Relaxed structures from a DFT study of H2S adsorbed on Ge(111), with one Cl on each top Ge atom

They can include metastable forms and reference structures, such as a clean host or a free molecule. Learned potentials proposed many of the starting structures, and made any amorphous part.

A slab (Cl9Ge54H11S), relaxed in r2SCAN+rVV10 with the first 27 atoms held:
75
Lattice="11.9997 0 0 -5.9999 10.3921 0 0 0 28" pbc="T T F"
H 0 0 5
H 4 0 5
H 8 0 5
H -2 3.464 5
H 2 3.464 5
H 6 3.464 5
H -4 6.928 5
H 0 6.928 5
H 4 6.928 5
Ge 0 0 6.541
Ge 4 0 6.541
Ge 8 0 6.541
Ge -2 3.464 6.541
Ge 2 3.464 6.541
Ge 6 3.464 6.541
Ge -4 6.928 6.541
Ge 0 6.928 6.541
Ge 4 6.928 6.541
Ge 0 2.309 7.357
Ge 4 2.309 7.357
Ge 8 2.309 7.357
Ge -2 5.773 7.357
Ge 2 5.773 7.357
Ge 6 5.773 7.357
Ge -4 9.237 7.357
Ge 0 9.237 7.357
Ge 4 9.237 7.357
Ge 0.003 2.307 9.793
Ge 4.003 2.307 9.793
Ge 8.003 2.307 9.793
Ge -1.998 5.771 9.793
Ge 2.003 5.771 9.793
Ge 6.003 5.771 9.793
Ge -3.995 9.234 9.793
Ge 0.003 9.236 9.793
Ge 4.003 9.235 9.793
Ge 2.005 1.15 10.612
Ge 6.005 1.152 10.615
Ge 10.004 1.151 10.615
Ge 0.004 4.616 10.613
Ge 4.004 4.615 10.613
Ge 8.004 4.615 10.615
Ge -1.994 8.079 10.616
Ge 2.004 8.08 10.613
Ge 6.006 8.08 10.612
Ge 2.007 1.147 13.059
Ge 6.006 1.151 13.064
Ge 10.007 1.15 13.063
Ge 0.005 4.612 13.061
Ge 4.003 4.616 13.061
Ge 8.006 4.615 13.064
Ge -1.992 8.077 13.066
Ge 2.008 8.08 13.061
Ge 6.009 8.08 13.059
Ge -1.993 3.458 13.842
Ge 2.006 3.455 13.834
Ge 6.004 3.461 13.839
Ge -3.992 6.923 13.842
Ge 0.012 6.92 13.84
Ge 4.01 6.926 13.834
Ge -5.992 10.387 13.841
Ge -1.992 10.387 13.842
Ge 2.008 10.388 13.842
Cl 2.006 3.448 15.99
Cl -1.986 3.457 15.995
Cl 6.005 3.46 15.998
Cl -3.991 6.92 15.996
Cl 0.021 6.915 15.998
Cl 4.016 6.928 15.991
Cl -5.986 10.383 15.994
Cl -1.99 10.386 15.996
Cl 2.012 10.382 15.995
H 2.181 5.668 18.141
H 3.846 4.705 18.177
S 2.998 5.196 19.095

A slab (Cl9Ge54H11S), relaxed in r2SCAN+rVV10 with the first 27 atoms held:
75
Lattice="11.9997 0 0 -5.9999 10.3921 0 0 0 28" pbc="T T F"
H 0 0 5
H 4 0 5
H 8 0 5
H -2 3.464 5
H 2 3.464 5
H 6 3.464 5
H -4 6.928 5
H 0 6.928 5
H 4 6.928 5
Ge 0 0 6.541
Ge 4 0 6.541
Ge 8 0 6.541
Ge -2 3.464 6.541
Ge 2 3.464 6.541
Ge 6 3.464 6.541
Ge -4 6.928 6.541
Ge 0 6.928 6.541
Ge 4 6.928 6.541
Ge 0 2.309 7.357
Ge 4 2.309 7.357
Ge 8 2.309 7.357
Ge -2 5.773 7.357
Ge 2 5.773 7.357
Ge 6 5.773 7.357
Ge -4 9.237 7.357
Ge 0 9.237 7.357
Ge 4 9.237 7.357
Ge 0.003 2.308 9.793
Ge 4.003 2.307 9.793
Ge 8.002 2.308 9.793
Ge -1.997 5.771 9.793
Ge 2.003 5.771 9.793
Ge 6.003 5.771 9.793
Ge -3.997 9.236 9.793
Ge 0.002 9.236 9.793
Ge 4.002 9.236 9.793
Ge 2.005 1.152 10.613
Ge 6.004 1.152 10.614
Ge 10.004 1.152 10.613
Ge 0.004 4.616 10.614
Ge 4.004 4.615 10.613
Ge 8.005 4.616 10.615
Ge -1.996 8.08 10.615
Ge 2.004 8.08 10.613
Ge 6.004 8.08 10.612
Ge 2.008 1.152 13.061
Ge 6.006 1.151 13.063
Ge 10.008 1.153 13.061
Ge 0.006 4.615 13.063
Ge 4.006 4.613 13.061
Ge 8.006 4.615 13.063
Ge -1.994 8.079 13.063
Ge 2.005 8.077 13.061
Ge 6.006 8.081 13.06
Ge -1.992 3.46 13.842
Ge 2.007 3.46 13.841
Ge 6.008 3.46 13.841
Ge -3.994 6.924 13.839
Ge 0.007 6.923 13.842
Ge 4.007 6.922 13.833
Ge -5.99 10.39 13.837
Ge -1.992 10.387 13.841
Ge 2.01 10.387 13.835
Cl -1.988 3.454 15.995
Cl 2.01 3.457 15.994
Cl 6.011 3.46 15.995
Cl -3.995 6.925 15.997
Cl 0.014 6.921 15.995
Cl 4.003 6.922 15.991
Cl -5.993 10.386 15.992
Cl -1.991 10.384 15.995
Cl 2.006 10.385 15.995
H 3.946 9.216 18.048
H 5.589 8.258 18.324
S 4.682 8.858 19.111

A slab (Cl9Ge54H11S), relaxed in r2SCAN+rVV10 with the first 27 atoms held:
75
Lattice="11.9997 0 0 -5.9999 10.3921 0 0 0 28" pbc="T T F"
H 0 0 5
H 4 0 5
H 8 0 5
H -2 3.464 5
H 2 3.464 5
H 6 3.464 5
H -4 6.928 5
H 0 6.928 5
H 4 6.928 5
Ge 0 0 6.541
Ge 4 0 6.541
Ge 8 0 6.541
Ge -2 3.464 6.541
Ge 2 3.464 6.541
Ge 6 3.464 6.541
Ge -4 6.928 6.541
Ge 0 6.928 6.541
Ge 4 6.928 6.541
Ge 0 2.309 7.357
Ge 4 2.309 7.357
Ge 8 2.309 7.357
Ge -2 5.773 7.357
Ge 2 5.773 7.357
Ge 6 5.773 7.357
Ge -4 9.237 7.357
Ge 0 9.237 7.357
Ge 4 9.237 7.357
Ge 0.003 2.307 9.793
Ge 4.003 2.308 9.793
Ge 8.003 2.308 9.793
Ge -1.997 5.771 9.793
Ge 2.003 5.771 9.793
Ge 6.002 5.771 9.793
Ge -3.997 9.235 9.793
Ge 0.003 9.235 9.793
Ge 4.003 9.235 9.793
Ge 2.005 1.152 10.613
Ge 6.005 1.152 10.614
Ge 10.004 1.151 10.614
Ge 0.005 4.616 10.614
Ge 4.004 4.616 10.616
Ge 8.004 4.616 10.613
Ge -1.995 8.08 10.614
Ge 2.005 8.08 10.614
Ge 6.004 8.079 10.613
Ge 2.008 1.151 13.061
Ge 6.006 1.152 13.063
Ge 10.009 1.153 13.062
Ge 0.006 4.617 13.062
Ge 4.006 4.615 13.066
Ge 8.005 4.616 13.06
Ge -1.994 8.079 13.063
Ge 2.007 8.079 13.063
Ge 6.006 8.077 13.06
Ge -1.993 3.463 13.836
Ge 2.006 3.459 13.84
Ge 6.008 3.46 13.843
Ge -3.992 6.924 13.841
Ge 0.008 6.925 13.841
Ge 4.008 6.925 13.843
Ge -5.99 10.385 13.835
Ge -1.991 10.387 13.841
Ge 2.009 10.389 13.837
Cl 2.003 3.45 15.996
Cl 6.015 3.456 15.996
Cl 10.002 3.458 15.993
Cl -3.99 6.92 15.994
Cl 0.012 6.919 15.995
Cl 4.012 6.927 15.996
Cl -5.991 10.376 15.991
Cl -1.991 10.386 15.995
Cl 2.002 10.38 15.997
H 9.924 1.07 17.926
H -0.488 2.032 18.428
S 10.513 1.417 19.08
